Relaxed structures from a DFT study of N on O's site in amorphous In-Zn oxide (In:Zn = 1:3)

They can include metastable forms and reference structures, such as a clean host or a free molecule. Learned potentials proposed many of the starting structures, and made any amorphous part.

A periodic cell (In18NO80Zn54, charge +1), relaxed in r2SCAN:
153
Lattice="12.3602 0 0 0 12.3602 0 0 0 12.3602" pbc="T T T"
O 11.136 9.928 0.079
O 4.977 6.937 0.398
O 1.092 7.999 0.425
Zn 3.541 1.523 0.504
Zn 0.69 9.966 0.509
O 2.851 4.89 0.729
In 1.187 3.6 0.84
O 6.776 4.319 0.848
O 6.517 0.852 0.945
O 11.487 3.272 0.896
O 3.856 11.881 0.933
O 1.549 1.445 1.029
Zn 8.751 3.944 1.038
Zn 11.611 7.091 1.004
Zn 8.422 0.27 1.329
Zn 2.044 6.534 1.343
Zn 4.027 8.569 1.332
O 10.365 12.204 1.436
O 9.595 5.609 1.469
O 8.84 8.557 1.494
Zn 6.246 2.639 1.713
Zn 10.901 1.653 1.795
Zn 5.968 5.893 1.778
O 8.935 2.201 1.903
O 0.31 5.611 1.924
Zn 10.398 9.845 1.883
Zn 2.162 12.05 1.903
O 4.359 2.304 1.973
Zn 11.019 4.602 2.348
O 1.127 10.513 2.326
In 5.462 11.917 2.282
Zn 3.625 3.988 2.407
In 7.099 9.158 2.436
O 5.098 9.741 2.535
O 7.522 11.254 2.452
O 11.484 8.199 2.602
Zn 8.981 6.887 2.692
O 2.862 7.693 2.686
O 1.789 3.632 2.944
Zn 1.077 8.611 2.885
O 6.991 7.104 2.962
O 4.77 5.219 3.292
O 11.74 1.69 3.617
O 2.31 0.291 3.749
Zn 1.345 1.938 3.664
O 6.661 2.53 3.703
O 10.235 10.485 3.747
Zn 1.184 5.306 3.761
In 8.717 2.537 3.956
O 10.092 4.008 3.978
Zn 11.014 12.273 4.056
Zn 3.946 6.748 4.195
Zn 8.422 11.096 4.232
Zn 1.447 10.918 4.416
O 5.259 12.142 4.404
Zn 5.669 4.049 4.577
O 9.439 7.12 4.602
O 9.094 0.555 4.673
In 10.908 8.67 4.651
O 7.247 9.525 4.652
O 0.589 9.062 4.787
Zn 3.616 0.926 4.961
In 5.148 9.968 4.99
Zn 11.688 3.056 5.101
O 12.174 4.93 5.075
O 2.242 6.239 5.113
O 7.019 5.216 5.244
Zn 10.316 5.503 5.23
In 7.223 7.324 5.174
O 3.039 9.928 5.213
In 6.457 1.286 5.436
O 5.117 7.785 5.428
O 0.039 11.934 5.46
Zn 2.096 8.135 5.57
O 4.659 2.544 5.679
O 1.679 2.593 5.705
O 8.039 2.584 6.269
O 10.047 9.395 6.514
Zn 9.486 1.237 6.563
Zn 0.627 5.745 6.581
O 2.95 0.175 6.719
Zn 11.492 10.711 6.701
In 0.897 0.987 6.768
O 7.123 12.203 6.784
O 11.307 2.205 6.853
In 3.096 3.693 6.852
O 11.929 7.304 6.923
In 7.943 4.76 6.983
O 9.975 5.052 7.12
O 7.957 7.066 7.228
O 5.036 9.972 7.232
Zn 10.009 7.471 7.326
In 2.954 10.45 7.301
O 4.215 5.389 7.39
Zn 4.795 7.963 7.414
Zn 8.742 10.594 7.437
O 10.11 11.983 7.44
O 2.668 8.096 7.538
O 0.802 10.325 7.615
Zn 4.41 0.927 7.736
N 6.32 0.499 7.942
O 1.53 4.801 7.977
Zn 0.659 8.377 8.019
Zn 10.674 3.576 8.176
Zn 2.814 6.321 8.424
Zn 7.332 2.117 8.496
O 3.507 2.446 8.568
Zn 5.938 10.998 8.635
O 7.019 4.133 8.7
Zn 5.443 5.352 8.829
O 0.685 0.757 8.886
O 9.354 2.039 8.948
O 7.664 9.977 8.855
In 10.89 0.576 9.12
O 5.539 7.367 9.192
In 7.667 7.82 9.238
O 9.851 7.784 9.254
O 3.005 11.05 9.307
In 0.923 10.968 9.638
O 11.31 4.525 9.816
Zn 2.075 1.869 9.855
Zn 0.984 4.741 9.882
O 0.672 8.778 9.937
O 11.138 10.989 9.971
Zn 4.7 2.664 10.165
Zn 10.085 5.961 10.241
O 2.411 6.2 10.349
O 6.638 2.154 10.493
O 5.055 4.526 10.594
In 11.03 8.893 10.599
O 8.142 6.141 10.704
O 5.714 11.245 10.65
Zn 7.617 10.521 10.817
Zn 8.722 1.638 10.857
O 3.631 1.216 10.99
O 1.14 3.16 11.034
In 7.161 4.303 11.001
Zn 2.076 8.003 11.078
O 11.176 1.209 11.155
Zn 5.384 8.121 11.182
Zn 11.057 3.247 11.312
O 7.293 8.678 11.288
In 3.664 11.189 11.274
Zn 6.264 0.523 11.45
O 8.511 12.141 11.444
O 9.043 3.403 11.521
Zn 3.885 5.626 11.639
O 10.614 7.162 11.739
O 3.691 9.071 11.728
O 1.407 11.412 11.671
Zn 0.524 0.814 11.932
Zn 10.462 11.7 11.881
Zn 8.659 7.456 12.214

A periodic cell (In18NO80Zn54, charge +1), relaxed in HSE06:
153
Lattice="12.3602 0 0 0 12.3602 0 0 0 12.3602" pbc="T T T"
O 11.122 9.938 0.062
O 4.969 6.931 0.39
O 1.086 8.005 0.42
Zn 3.534 1.508 0.504
Zn 0.674 9.973 0.506
O 2.818 4.889 0.714
In 1.183 3.586 0.844
O 6.785 4.324 0.84
O 11.494 3.263 0.897
O 3.86 11.871 0.928
O 6.507 0.836 0.956
O 1.545 1.444 1.022
Zn 8.753 3.946 1.029
Zn 11.606 7.097 1.008
Zn 8.414 0.271 1.335
Zn 2.02 6.533 1.341
Zn 4.024 8.563 1.326
O 10.351 12.207 1.417
O 9.604 5.603 1.486
O 8.819 8.561 1.5
Zn 6.25 2.636 1.708
Zn 10.886 1.651 1.812
Zn 5.964 5.895 1.777
O 8.926 2.208 1.92
O 4.363 2.341 1.933
O 0.3 5.622 1.94
Zn 10.377 9.864 1.872
Zn 2.165 12.054 1.901
O 1.134 10.516 2.32
In 5.465 11.886 2.269
Zn 3.613 4.002 2.388
Zn 11.023 4.592 2.351
O 7.516 11.239 2.449
In 7.097 9.15 2.463
O 5.108 9.73 2.522
O 11.474 8.229 2.589
Zn 8.973 6.888 2.691
O 2.851 7.692 2.675
O 1.782 3.634 2.936
Zn 1.073 8.622 2.883
O 6.992 7.103 2.975
O 4.759 5.224 3.288
O 11.738 1.69 3.625
O 2.31 0.301 3.743
Zn 1.341 1.946 3.677
O 6.666 2.556 3.703
Zn 1.178 5.297 3.771
O 10.224 10.499 3.753
In 8.714 2.536 3.966
O 10.086 3.997 3.985
Zn 11.006 12.284 4.097
Zn 3.939 6.756 4.192
Zn 8.41 11.109 4.224
Zn 1.457 10.92 4.41
O 5.262 12.136 4.38
Zn 5.674 4.073 4.572
O 9.452 7.126 4.601
In 10.896 8.685 4.617
O 9.088 0.567 4.681
O 7.236 9.525 4.657
O 0.57 9.063 4.789
Zn 3.617 0.897 4.967
In 5.146 9.972 5
Zn 11.658 3.047 5.113
O 12.171 4.913 5.08
O 2.232 6.26 5.106
Zn 10.318 5.5 5.224
In 7.224 7.331 5.185
O 3.041 9.934 5.227
O 7.005 5.24 5.27
In 6.436 1.319 5.408
O 5.122 7.798 5.426
O 0.059 11.942 5.466
Zn 2.078 8.148 5.589
O 4.656 2.536 5.679
O 1.693 2.587 5.722
O 8.036 2.606 6.247
O 10.114 9.357 6.514
Zn 9.441 1.218 6.591
Zn 0.65 5.724 6.572
O 2.945 0.175 6.726
Zn 11.539 10.696 6.689
In 0.898 0.994 6.769
O 7.073 12.292 6.78
O 11.302 2.19 6.862
In 3.102 3.673 6.87
In 7.944 4.76 6.979
O 11.971 7.264 6.992
O 9.964 5.051 7.115
O 7.969 7.072 7.228
O 5.032 9.992 7.226
Zn 10.047 7.437 7.343
In 2.961 10.462 7.309
O 4.216 5.356 7.393
Zn 4.793 7.986 7.413
O 10.126 11.961 7.434
O 2.687 8.088 7.547
Zn 8.864 10.495 7.515
O 0.829 10.315 7.627
Zn 4.4 0.94 7.742
N 6.306 0.523 7.936
O 1.543 4.779 7.98
Zn 0.691 8.372 8.049
Zn 10.666 3.574 8.172
Zn 2.822 6.299 8.418
Zn 7.308 2.133 8.506
O 3.509 2.454 8.58
Zn 5.971 11.018 8.613
O 7.034 4.142 8.696
Zn 5.454 5.353 8.825
O 7.671 9.965 8.848
O 0.684 0.751 8.873
O 9.355 2.009 8.927
In 10.902 0.566 9.103
O 5.552 7.365 9.179
In 7.671 7.806 9.235
O 9.847 7.803 9.264
O 2.997 11.046 9.314
In 0.924 10.968 9.64
O 11.304 4.523 9.817
Zn 2.081 1.869 9.851
Zn 0.98 4.734 9.88
O 11.142 10.983 9.95
O 0.671 8.794 9.958
Zn 4.705 2.666 10.179
Zn 10.085 5.967 10.254
O 2.41 6.202 10.345
O 6.645 2.164 10.507
O 5.069 4.528 10.594
In 11.039 8.894 10.601
O 5.71 11.252 10.641
O 8.138 6.136 10.695
Zn 8.726 1.641 10.833
Zn 7.596 10.517 10.808
O 3.635 1.214 10.987
O 1.134 3.149 11.037
In 7.165 4.306 11.005
O 11.174 1.198 11.133
Zn 2.08 8.004 11.081
Zn 5.385 8.114 11.176
Zn 11.059 3.236 11.312
O 7.293 8.67 11.269
In 3.668 11.187 11.267
O 8.493 12.143 11.432
Zn 6.28 0.521 11.452
O 9.044 3.403 11.514
Zn 3.878 5.61 11.635
O 10.604 7.178 11.741
O 3.699 9.078 11.721
O 1.404 11.415 11.663
Zn 0.524 0.816 11.923
Zn 10.442 11.706 11.863
Zn 8.656 7.478 12.203

A periodic cell (In18NO80Zn54, net moment 1 μB), relaxed in r2SCAN:
153
Lattice="12.3602 0 0 0 12.3602 0 0 0 12.3602" pbc="T T T"
O 11.13 9.962 0.079
O 4.975 6.943 0.355
O 1.076 7.98 0.422
Zn 3.556 1.524 0.506
Zn 0.683 9.945 0.5
O 2.839 4.884 0.714
O 11.477 3.256 0.926
In 1.175 3.583 0.869
O 6.815 4.313 0.872
O 6.586 0.85 1.03
O 1.556 1.429 1.009
Zn 8.803 3.96 1.042
Zn 11.551 7.041 1.011
O 3.889 11.899 0.96
Zn 2.026 6.523 1.338
Zn 4.052 8.562 1.319
O 8.818 8.591 1.439
O 10.331 12.214 1.447
Zn 8.428 0.297 1.546
O 9.698 5.603 1.484
Zn 5.964 5.891 1.742
Zn 6.306 2.64 1.789
Zn 10.875 1.667 1.869
O 4.402 2.316 1.942
O 0.309 5.6 1.943
Zn 10.364 9.898 1.878
Zn 2.189 12.046 1.91
O 8.916 2.251 1.98
O 1.133 10.511 2.317
Zn 3.647 3.986 2.379
Zn 11.042 4.552 2.419
In 5.452 11.979 2.37
O 11.47 8.237 2.547
In 7.136 9.2 2.47
O 5.108 9.741 2.529
Zn 8.954 6.886 2.615
O 7.497 11.299 2.634
O 2.863 7.686 2.667
O 1.825 3.621 2.946
O 6.995 7.094 2.895
Zn 1.068 8.602 2.877
O 4.798 5.202 3.266
O 11.835 1.671 3.599
O 2.37 0.275 3.749
Zn 1.417 1.931 3.712
O 6.593 2.358 3.81
Zn 1.194 5.279 3.762
O 10.128 10.483 3.765
O 10.088 3.949 4.019
Zn 11.041 12.248 4.04
In 8.619 2.558 4.058
Zn 3.927 6.698 4.173
Zn 1.476 10.9 4.388
O 9.435 7.072 4.538
Zn 8.324 11.174 4.476
O 5.211 12.086 4.487
O 9.29 0.639 4.606
Zn 5.629 3.967 4.569
In 10.845 8.666 4.566
O 7.232 9.377 4.628
O 0.536 9.01 4.787
In 5.122 9.874 4.887
Zn 3.617 0.898 5.057
Zn 11.688 3.013 5.092
O 12.168 4.911 5.061
O 2.24 6.211 5.109
In 7.216 7.239 5.121
O 7.065 5.114 5.175
Zn 10.31 5.481 5.208
O 3.006 9.846 5.159
O 5.104 7.695 5.4
O 0.073 11.882 5.426
O 4.558 2.617 5.605
Zn 2.04 8.085 5.575
In 6.353 1.185 5.724
O 1.621 2.577 5.725
O 8.043 2.512 6.322
O 7.57 11.732 6.301
Zn 9.52 1.142 6.527
O 10.194 9.254 6.519
Zn 0.668 5.636 6.579
O 2.866 0.128 6.729
Zn 11.605 10.614 6.659
In 0.846 0.962 6.773
O 11.297 2.2 6.861
In 3.13 3.593 6.885
In 7.929 4.715 6.97
O 9.964 5.053 7.108
O 12.034 7.166 7.108
O 5.047 9.943 7.1
O 7.952 7.009 7.189
In 2.976 10.39 7.239
Zn 10.093 7.34 7.349
Zn 8.905 10.501 7.284
O 4.237 5.332 7.396
Zn 4.821 7.922 7.367
O 10.266 11.931 7.417
O 2.717 8.077 7.538
O 0.874 10.269 7.644
N 5.948 0.779 7.841
Zn 6.337 11.178 7.862
O 1.573 4.736 7.997
Zn 0.727 8.327 8.102
Zn 10.642 3.554 8.171
Zn 4.022 0.549 8.296
Zn 2.846 6.274 8.403
Zn 7.278 2.087 8.526
O 3.428 2.41 8.641
O 7.035 4.124 8.713
O 7.697 9.998 8.696
Zn 5.463 5.338 8.837
O 0.663 0.772 8.91
O 9.321 2.002 8.944
In 10.862 0.545 9.139
O 5.543 7.357 9.153
In 7.665 7.841 9.156
O 9.841 7.794 9.244
O 3.093 11.284 9.22
In 0.965 11.015 9.622
O 11.274 4.542 9.793
Zn 1.97 1.967 9.926
Zn 0.938 4.805 9.866
O 0.721 8.833 9.984
O 11.181 10.977 9.97
Zn 4.708 2.631 10.174
Zn 10.05 5.965 10.254
O 2.403 6.217 10.33
O 6.647 2.177 10.545
O 5.054 4.512 10.6
In 11.046 8.912 10.587
Zn 7.506 10.586 10.595
O 8.113 6.159 10.705
O 5.713 11.359 10.695
Zn 8.752 1.665 10.875
O 3.547 1.242 10.997
In 7.165 4.304 11.023
O 1.037 3.251 11.064
Zn 2.099 8.004 11.104
Zn 5.389 8.134 11.133
O 11.187 1.191 11.175
O 7.279 8.726 11.162
Zn 11.113 3.245 11.316
In 3.723 11.223 11.272
O 8.52 12.143 11.297
Zn 6.38 0.528 11.54
O 9.082 3.428 11.523
Zn 3.87 5.617 11.62
O 10.586 7.196 11.726
O 3.707 9.095 11.697
O 1.458 11.374 11.659
Zn 10.378 11.699 11.883
Zn 0.496 0.725 11.981
Zn 8.614 7.565 12.128

A periodic cell (In18NO80Zn54, net moment 1 μB), relaxed in HSE06:
153
Lattice="12.3602 0 0 0 12.3602 0 0 0 12.3602" pbc="T T T"
O 11.114 9.98 0.066
O 4.97 6.934 0.351
O 1.069 7.991 0.42
Zn 3.555 1.506 0.506
Zn 0.666 9.955 0.498
O 2.808 4.884 0.702
O 11.486 3.256 0.926
In 1.174 3.567 0.869
O 6.82 4.312 0.861
O 6.58 0.832 1.045
O 1.559 1.428 1.001
Zn 8.8 3.968 1.031
Zn 11.545 7.055 1.016
O 3.892 11.888 0.968
Zn 2 6.521 1.337
Zn 4.048 8.55 1.318
O 8.796 8.598 1.446
O 10.314 12.226 1.439
O 9.695 5.608 1.491
Zn 8.421 0.305 1.583
Zn 5.967 5.887 1.746
Zn 6.311 2.633 1.789
Zn 10.862 1.675 1.88
O 4.41 2.351 1.903
Zn 10.344 9.911 1.873
Zn 2.192 12.055 1.92
O 8.908 2.266 1.991
O 0.298 5.616 1.961
O 1.134 10.519 2.311
Zn 3.636 3.997 2.36
Zn 11.039 4.556 2.412
In 5.457 11.947 2.366
O 11.452 8.263 2.542
In 7.135 9.189 2.499
O 5.116 9.727 2.528
Zn 8.96 6.896 2.626
O 7.489 11.284 2.644
O 2.85 7.681 2.658
O 1.818 3.622 2.934
O 7.001 7.09 2.904
Zn 1.057 8.616 2.872
O 4.795 5.194 3.267
O 11.837 1.678 3.602
Zn 1.417 1.942 3.73
O 2.372 0.286 3.755
O 6.608 2.369 3.821
Zn 1.183 5.267 3.772
O 10.12 10.499 3.773
O 10.078 3.957 4.02
In 8.622 2.568 4.063
Zn 11.036 12.262 4.07
Zn 3.918 6.689 4.169
Zn 1.476 10.907 4.386
O 9.45 7.085 4.548
Zn 8.318 11.183 4.481
O 5.218 12.077 4.476
O 9.293 0.671 4.615
Zn 5.634 3.971 4.577
In 10.836 8.688 4.555
O 7.207 9.364 4.639
O 0.52 9.015 4.781
In 5.106 9.86 4.878
Zn 3.622 0.882 5.073
Zn 11.655 3.007 5.091
O 12.167 4.89 5.071
O 2.228 6.222 5.103
In 7.21 7.241 5.126
O 7.057 5.13 5.198
Zn 10.315 5.484 5.213
O 3 9.843 5.159
O 5.099 7.691 5.395
O 0.083 11.892 5.439
O 4.574 2.606 5.612
Zn 2.019 8.089 5.576
In 6.362 1.186 5.704
O 1.661 2.559 5.743
O 8.031 2.518 6.338
O 7.572 11.748 6.313
Zn 9.519 1.147 6.54
O 10.204 9.264 6.51
Zn 0.674 5.626 6.581
O 2.863 0.108 6.739
Zn 11.617 10.618 6.666
In 0.854 0.967 6.774
O 11.313 2.198 6.863
In 3.153 3.568 6.903
In 7.932 4.736 6.973
O 9.956 5.047 7.106
O 12.042 7.154 7.128
O 5.02 9.94 7.08
O 7.953 7.018 7.191
In 2.963 10.381 7.233
Zn 8.92 10.512 7.297
O 4.237 5.304 7.41
Zn 10.103 7.37 7.356
Zn 4.809 7.922 7.361
O 10.278 11.936 7.424
O 2.714 8.065 7.538
O 0.881 10.259 7.653
N 5.948 0.799 7.814
Zn 6.336 11.139 7.81
O 1.581 4.715 7.997
Zn 0.736 8.32 8.115
Zn 10.644 3.558 8.17
Zn 4.009 0.509 8.317
Zn 2.845 6.252 8.4
Zn 7.299 2.117 8.495
O 3.458 2.387 8.639
O 7.049 4.139 8.707
O 7.691 9.99 8.684
Zn 5.474 5.343 8.842
O 0.674 0.762 8.901
O 9.35 1.99 8.93
In 10.884 0.538 9.138
O 5.553 7.358 9.141
In 7.669 7.839 9.154
O 3.094 11.251 9.226
O 9.84 7.814 9.253
In 0.971 11.007 9.621
O 11.276 4.545 9.802
Zn 1.992 1.969 9.918
Zn 0.939 4.797 9.867
O 0.713 8.836 9.992
O 11.198 10.974 9.957
Zn 4.729 2.623 10.175
Zn 10.053 5.978 10.262
O 2.405 6.217 10.33
O 6.667 2.176 10.531
O 5.069 4.505 10.602
In 11.05 8.924 10.589
Zn 7.481 10.585 10.573
O 8.111 6.155 10.697
O 5.702 11.367 10.713
Zn 8.753 1.672 10.841
O 3.563 1.234 10.991
In 7.173 4.304 11.02
O 1.047 3.236 11.064
Zn 2.096 8.004 11.104
Zn 5.39 8.126 11.13
O 7.279 8.722 11.144
O 11.193 1.182 11.164
Zn 11.113 3.237 11.316
In 3.724 11.215 11.279
O 8.508 12.146 11.267
Zn 6.406 0.53 11.545
O 9.081 3.428 11.517
Zn 3.869 5.598 11.62
O 1.463 11.372 11.647
O 10.58 7.22 11.726
O 3.71 9.095 11.696
Zn 10.353 11.714 11.879
Zn 0.506 0.722 11.97
Zn 8.613 7.58 12.12

A periodic cell (In18NO80Zn54, charge -1), relaxed in r2SCAN:
153
Lattice="12.3602 0 0 0 12.3602 0 0 0 12.3602" pbc="T T T"
O 11.121 9.962 0.08
O 4.979 6.94 0.347
O 1.068 7.987 0.416
Zn 3.564 1.527 0.5
Zn 0.675 9.949 0.509
O 2.833 4.894 0.705
O 11.472 3.261 0.93
In 1.172 3.583 0.878
O 6.817 4.305 0.878
O 1.559 1.435 1.006
Zn 8.808 3.965 1.038
Zn 11.544 7.035 1.008
O 3.882 11.906 0.975
O 6.59 0.841 1.061
Zn 2.017 6.53 1.327
Zn 4.051 8.557 1.308
O 8.824 8.571 1.436
O 10.337 12.232 1.443
O 9.712 5.606 1.474
Zn 8.435 0.302 1.567
Zn 5.958 5.876 1.735
Zn 6.314 2.63 1.813
Zn 10.865 1.684 1.89
O 4.403 2.345 1.919
O 0.309 5.6 1.938
Zn 10.363 9.879 1.876
Zn 2.187 12.066 1.927
O 8.904 2.265 1.982
O 1.137 10.519 2.323
Zn 3.653 4.008 2.363
Zn 11.044 4.551 2.425
In 5.462 11.946 2.373
O 11.482 8.226 2.548
In 7.132 9.166 2.464
O 5.111 9.723 2.513
Zn 8.962 6.873 2.619
O 7.516 11.262 2.613
O 2.864 7.682 2.659
O 1.839 3.638 2.947
O 7.004 7.057 2.878
Zn 1.077 8.609 2.881
O 4.806 5.198 3.278
O 11.882 1.692 3.582
Zn 1.455 1.956 3.742
O 10.165 10.479 3.749
O 2.387 0.286 3.765
O 6.575 2.32 3.83
Zn 1.193 5.291 3.759
O 10.082 3.952 4.012
Zn 11.082 12.259 4.019
In 8.596 2.572 4.07
Zn 3.925 6.69 4.173
Zn 1.497 10.908 4.406
Zn 8.375 11.174 4.429
O 9.367 0.691 4.549
O 9.444 7.066 4.536
O 5.214 12.058 4.486
Zn 5.618 3.928 4.581
In 10.861 8.658 4.569
O 7.227 9.306 4.602
O 0.554 9.011 4.785
In 5.156 9.865 4.91
O 12.163 4.916 5.048
Zn 3.652 0.891 5.07
Zn 11.684 3.009 5.088
O 2.232 6.227 5.107
In 7.205 7.206 5.114
O 7.065 5.083 5.174
Zn 10.302 5.472 5.212
O 3.027 9.86 5.177
O 5.093 7.677 5.408
O 0.083 11.885 5.426
O 4.53 2.623 5.616
Zn 2.068 8.106 5.585
O 1.589 2.604 5.735
In 6.38 1.106 5.801
O 7.652 11.667 6.174
O 8.066 2.501 6.306
Zn 9.522 1.102 6.487
O 10.21 9.246 6.512
Zn 0.657 5.653 6.564
O 2.855 0.152 6.741
Zn 11.61 10.62 6.663
In 0.84 0.973 6.782
O 11.291 2.194 6.857
In 3.112 3.608 6.891
In 7.928 4.677 6.972
O 9.961 5.042 7.109
O 12.025 7.179 7.1
O 5.074 9.934 7.107
O 7.949 6.989 7.186
Zn 8.887 10.496 7.221
Zn 10.084 7.338 7.342
In 3.012 10.422 7.262
O 4.234 5.345 7.399
Zn 4.825 7.926 7.375
O 10.272 11.922 7.419
O 2.721 8.09 7.548
O 0.889 10.279 7.637
Zn 6.372 11.228 7.844
N 5.923 0.759 7.888
O 1.557 4.777 7.99
Zn 0.729 8.34 8.085
Zn 10.617 3.531 8.173
Zn 4.04 0.639 8.28
Zn 2.844 6.287 8.405
Zn 7.202 2.064 8.559
O 3.335 2.481 8.673
O 7.032 4.12 8.725
O 7.707 9.99 8.675
Zn 5.461 5.335 8.837
O 0.64 0.772 8.917
O 9.312 2.007 8.951
In 10.839 0.541 9.143
In 7.663 7.846 9.143
O 5.543 7.356 9.159
O 9.839 7.785 9.24
O 3.08 11.29 9.237
In 0.962 11.02 9.62
O 11.266 4.539 9.784
Zn 1.934 1.971 9.945
Zn 0.929 4.807 9.854
O 0.712 8.833 9.975
O 11.178 10.974 9.975
Zn 4.696 2.619 10.144
Zn 10.043 5.958 10.248
O 2.397 6.223 10.331
O 6.634 2.187 10.6
O 5.046 4.507 10.597
In 11.04 8.914 10.58
Zn 7.507 10.593 10.561
O 8.11 6.155 10.708
O 5.721 11.312 10.824
Zn 8.74 1.678 10.868
O 3.531 1.239 10.995
In 7.155 4.304 11.033
O 1.012 3.27 11.077
Zn 2.092 8.012 11.096
Zn 5.394 8.152 11.132
O 7.29 8.725 11.149
O 11.187 1.19 11.179
Zn 11.116 3.243 11.315
In 3.711 11.232 11.28
O 8.522 12.15 11.277
O 9.086 3.438 11.521
Zn 6.385 0.527 11.564
Zn 3.867 5.621 11.609
O 10.589 7.195 11.717
O 3.697 9.091 11.694
O 1.444 11.37 11.667
Zn 10.369 11.704 11.887
Zn 0.485 0.718 11.996
Zn 8.612 7.559 12.12

A periodic cell (In18NO80Zn54, charge -1), relaxed in HSE06:
153
Lattice="12.3602 0 0 0 12.3602 0 0 0 12.3602" pbc="T T T"
O 11.106 9.977 0.07
O 4.975 6.935 0.343
O 1.064 7.995 0.413
Zn 3.561 1.509 0.504
Zn 0.662 9.957 0.505
O 2.806 4.893 0.693
O 11.48 3.262 0.931
In 1.17 3.571 0.877
O 6.822 4.306 0.869
O 1.561 1.435 1.001
Zn 8.805 3.971 1.03
Zn 11.539 7.041 1.011
O 3.886 11.896 0.981
O 6.586 0.824 1.077
Zn 1.996 6.527 1.326
Zn 4.048 8.549 1.304
O 8.801 8.571 1.441
O 10.325 12.246 1.437
O 9.712 5.608 1.486
Zn 8.43 0.308 1.597
Zn 5.962 5.873 1.74
Zn 6.321 2.623 1.818
Zn 10.851 1.694 1.901
O 4.414 2.378 1.883
Zn 10.346 9.877 1.869
Zn 2.192 12.069 1.934
O 8.892 2.278 1.998
O 0.302 5.611 1.952
Zn 3.642 4.017 2.347
O 1.138 10.524 2.317
Zn 11.043 4.553 2.425
In 5.469 11.916 2.367
O 11.468 8.242 2.544
In 7.131 9.154 2.488
O 5.121 9.712 2.509
Zn 8.966 6.879 2.63
O 2.854 7.678 2.649
O 7.511 11.245 2.617
O 1.832 3.638 2.936
O 7.008 7.053 2.893
Zn 1.071 8.619 2.875
O 4.802 5.191 3.278
O 11.877 1.697 3.586
O 10.163 10.486 3.749
O 2.387 0.297 3.766
Zn 1.449 1.964 3.755
O 6.587 2.327 3.846
Zn 1.186 5.28 3.769
O 10.07 3.953 4.017
Zn 11.082 12.266 4.039
In 8.598 2.572 4.081
Zn 3.921 6.685 4.171
Zn 1.5 10.914 4.406
Zn 8.374 11.179 4.426
O 9.457 7.078 4.546
O 5.221 12.05 4.473
O 9.369 0.704 4.557
Zn 5.621 3.931 4.59
In 10.858 8.674 4.558
O 7.208 9.298 4.611
O 0.544 9.013 4.778
In 5.145 9.86 4.91
Zn 3.657 0.877 5.076
Zn 11.661 3.005 5.093
O 12.159 4.903 5.054
O 2.224 6.241 5.1
In 7.201 7.209 5.124
O 7.053 5.1 5.203
Zn 10.302 5.471 5.218
O 3.026 9.862 5.183
O 5.092 7.68 5.405
O 0.092 11.893 5.435
O 4.533 2.616 5.62
Zn 2.056 8.114 5.588
O 1.611 2.593 5.749
In 6.383 1.11 5.796
O 7.665 11.674 6.17
O 8.059 2.503 6.311
Zn 9.52 1.104 6.502
O 10.222 9.255 6.499
Zn 0.657 5.651 6.563
O 2.848 0.141 6.744
Zn 11.622 10.624 6.67
In 0.844 0.977 6.782
O 11.303 2.189 6.859
In 3.124 3.59 6.902
In 7.932 4.685 6.976
O 9.951 5.032 7.108
O 12.031 7.173 7.12
O 5.057 9.942 7.094
O 7.954 6.997 7.188
Zn 8.901 10.501 7.229
Zn 10.092 7.368 7.349
In 3.006 10.426 7.261
O 4.231 5.317 7.41
Zn 4.816 7.94 7.373
O 10.282 11.923 7.427
O 2.722 8.082 7.549
O 0.899 10.272 7.643
Zn 6.377 11.223 7.808
N 5.925 0.757 7.865
O 1.559 4.763 7.987
Zn 0.74 8.338 8.097
Zn 10.615 3.53 8.175
Zn 4.044 0.633 8.272
Zn 2.844 6.268 8.401
Zn 7.194 2.072 8.539
O 3.351 2.474 8.674
O 7.039 4.122 8.716
O 7.701 9.985 8.661
Zn 5.472 5.339 8.837
O 0.646 0.763 8.908
O 9.337 1.99 8.938
In 10.858 0.531 9.142
O 5.554 7.356 9.146
In 7.668 7.847 9.139
O 9.838 7.805 9.249
O 3.079 11.273 9.24
In 0.969 11.015 9.617
O 11.266 4.54 9.793
Zn 1.95 1.968 9.939
Zn 0.929 4.8 9.854
O 0.705 8.838 9.982
O 11.194 10.971 9.964
Zn 4.707 2.618 10.151
Zn 10.046 5.97 10.253
O 2.401 6.224 10.33
Zn 7.486 10.591 10.54
O 6.648 2.185 10.591
O 5.062 4.505 10.598
In 11.046 8.923 10.584
O 8.108 6.147 10.698
Zn 8.741 1.683 10.835
O 5.714 11.316 10.842
O 3.544 1.234 10.992
In 7.162 4.301 11.03
O 1.019 3.258 11.077
Zn 2.091 8.013 11.095
Zn 5.395 8.146 11.128
O 7.291 8.72 11.13
O 11.193 1.18 11.17
Zn 11.116 3.235 11.315
In 3.712 11.23 11.278
O 8.511 12.152 11.254
O 9.083 3.436 11.518
Zn 6.41 0.524 11.573
Zn 3.866 5.604 11.608
O 10.583 7.215 11.717
O 3.701 9.094 11.69
O 1.448 11.369 11.656
Zn 10.346 11.717 11.884
Zn 0.491 0.712 11.992
Zn 8.612 7.57 12.109
